Relaxed structures: Fm-3m Pd(100) on C2/c Rb2PaF7(11-1)

8 cells of Pd(100) on 1 of Rb2PaF7(11-1), with [010] along [1-10]; the film is strained by +4.3% and −3.3% in the plane and −0.6% along its normal. The learned potential PET-MAD placed the film on the substrate, for up to three pairs of terminations. DFT then relaxed up to 6 Å on each side of the interface, with the rest of the substrate held and the rest of the film rigid, and the same atoms of each slab alone.

The interface (F56Pa8Pd48Rb16), relaxed in r2SCAN+rVV10:
128
Lattice="7.8037 0 0 -0.5909 7.8544 0 0 0 48" pbc="T T F"
F 3.363 2.162 7.328
Rb 6.357 1.742 7.884
F 0.927 3.164 8.193
F 4.844 4.072 8.349
F 2.348 5.301 8.746
Pa 2.931 3.265 9.106
F 1.845 1.005 9.608
F 6.658 7.648 9.732
F 4.327 1.798 9.906
Rb 7.067 4.899 9.864
F 6.924 2.242 10.574
Rb 3.594 7.041 10.63
F 3.84 4.306 10.833
F 1.494 3.2 10.884
F 0.844 6.67 11.255
Pa 0.532 0.803 11.395
F 5.778 7.824 12.173
F 2.496 1.052 12.336
Rb 4.94 2.573 12.677
F 6.324 5.169 12.693
F 0.072 2.146 13.067
Rb 1.471 4.673 13.197
F 3.86 6.243 13.476
F -0.014 7.376 13.637
Pa 5.829 6.485 14.379
F 5.523 0.591 14.531
F 4.921 4.237 14.908
F 2.622 2.984 15.067
Rb 2.768 0.221 15.205
F 7.298 5.135 15.211
Rb 7.252 2.439 15.926
F 2.131 5.379 15.919
F 6.807 7.53 16.064
F 4.508 6.277 16.223
F 4.497 2.068 16.6
Pa 3.599 4.029 16.751
F 1.639 3.138 17.493
F 5.569 4.271 17.654
Rb 0.154 5.84 17.934
F 2.158 0.553 17.992
F 3.11 5.368 18.4
Rb 5.114 0.081 18.458
F 7.503 1.651 18.738
F 3.63 2.784 18.898
Pa 1.669 1.893 19.64
F 0.772 3.853 19.792
F 0.17 7.499 20.169
F 5.674 6.246 20.328
F 3.137 0.543 20.473
Rb 5.821 3.483 20.466
F 5.774 0.787 21.18
Rb 2.5 5.701 21.187
F 2.647 2.938 21.325
F 0.347 1.685 21.484
F -0.255 5.331 21.861
Pa 6.652 7.291 22.013
F 4.691 6.4 22.755
F 0.817 7.534 22.915
Rb 3.836 1.26 23.183
F 5.135 3.791 23.282
F 6.716 0.698 23.684
Rb 0.248 3.249 23.819
F 2.74 4.809 24.01
F 6.692 5.935 24.147
Pa 4.679 5.219 24.874
F 3.708 7.141 25.12
F 3.303 2.24 25.734
F 5.813 3.618 25.772
Rb 1.017 6.79 25.857
F 0.751 1.539 26.115
F 0.817 4.122 26.404
F 5.763 6.253 26.485
F 3.438 4.729 26.609
Rb 5.775 1.028 27.009
Pa 2.069 2.691 27.47
F 2.508 0.674 28.008
Rb 6.42 4.47 28.333
F 4.027 2.809 28.473
F 0.251 2.245 28.624
F 1.8 4.374 28.833
Pd 2.111 0.662 31.043
Pd 3.962 2.61 31.01
Pd 1.73 4.726 31.048
Pd 6.004 0.673 31.097
Pd -0.035 2.65 31.062
Pd -0.347 6.621 31.114
Pd 3.629 6.601 31.095
Pd 5.671 4.664 31.233
Pd 0.162 0.71 33.018
Pd 4.025 0.72 33.009
Pd 5.855 2.646 33.025
Pd 1.964 2.656 32.954
Pd -0.121 4.603 33.031
Pd 3.707 4.625 33.013
Pd 1.652 6.594 33.016
Pd 5.534 6.618 33.064
Pd 2.096 0.704 34.935
Pd 5.992 0.708 34.94
Pd 0.012 2.654 34.936
Pd 3.893 2.668 34.93
Pd 1.805 4.618 34.932
Pd 5.702 4.625 34.928
Pd -0.294 6.587 34.936
Pd 3.592 6.598 34.944
Pd 0.145 0.7 36.856
Pd 4.047 0.7 36.856
Pd 1.948 2.663 36.856
Pd 5.85 2.663 36.856
Pd -0.15 4.627 36.856
Pd 3.751 4.627 36.856
Pd 1.653 6.591 36.856
Pd 5.555 6.591 36.856
Pd 2.095 0.699 38.772
Pd 5.996 0.699 38.772
Pd -0.004 2.662 38.772
Pd 3.898 2.662 38.772
Pd 1.799 4.626 38.772
Pd 5.701 4.626 38.772
Pd -0.299 6.59 38.772
Pd 3.602 6.59 38.772
Pd 0.143 0.698 40.675
Pd 4.045 0.698 40.675
Pd 1.946 2.661 40.675
Pd 5.848 2.661 40.675
Pd -0.152 4.625 40.675
Pd 3.75 4.625 40.675
Pd 1.651 6.588 40.675
Pd 5.553 6.588 40.675

The strained slab of Fm-3m Pd(100) alone (Pd48), relaxed in r2SCAN+rVV10:
48
Lattice="7.8037 0 0 -0.5909 7.8544 0 0 0 23.04" pbc="T T F"
Pd 2.102 0.704 6.726
Pd 6.004 0.705 6.726
Pd 0.007 2.665 6.726
Pd 3.905 2.668 6.726
Pd 1.808 4.63 6.726
Pd 5.709 4.631 6.726
Pd -0.293 6.596 6.726
Pd 3.61 6.595 6.726
Pd 0.151 0.704 8.644
Pd 4.053 0.704 8.643
Pd 1.955 2.667 8.645
Pd 5.856 2.667 8.643
Pd -0.144 4.63 8.642
Pd 3.758 4.631 8.643
Pd 1.659 6.595 8.643
Pd 5.561 6.595 8.643
Pd 2.103 0.703 10.561
Pd 6.004 0.703 10.561
Pd 0.004 2.668 10.561
Pd 3.906 2.667 10.561
Pd 1.807 4.631 10.561
Pd 5.709 4.631 10.56
Pd -0.291 6.594 10.56
Pd 3.61 6.594 10.561
Pd 0.152 0.703 12.478
Pd 4.054 0.703 12.478
Pd 1.955 2.667 12.478
Pd 5.857 2.667 12.478
Pd -0.143 4.631 12.478
Pd 3.759 4.631 12.478
Pd 1.66 6.594 12.478
Pd 5.562 6.594 12.478
Pd 2.102 0.702 14.394
Pd 6.004 0.702 14.394
Pd 0.003 2.666 14.394
Pd 3.905 2.666 14.394
Pd 1.806 4.63 14.394
Pd 5.708 4.63 14.394
Pd -0.292 6.593 14.394
Pd 3.61 6.593 14.394
Pd 0.15 0.701 16.297
Pd 4.052 0.701 16.297
Pd 1.954 2.665 16.297
Pd 5.856 2.665 16.297
Pd -0.145 4.628 16.297
Pd 3.757 4.628 16.297
Pd 1.658 6.592 16.297
Pd 5.56 6.592 16.297
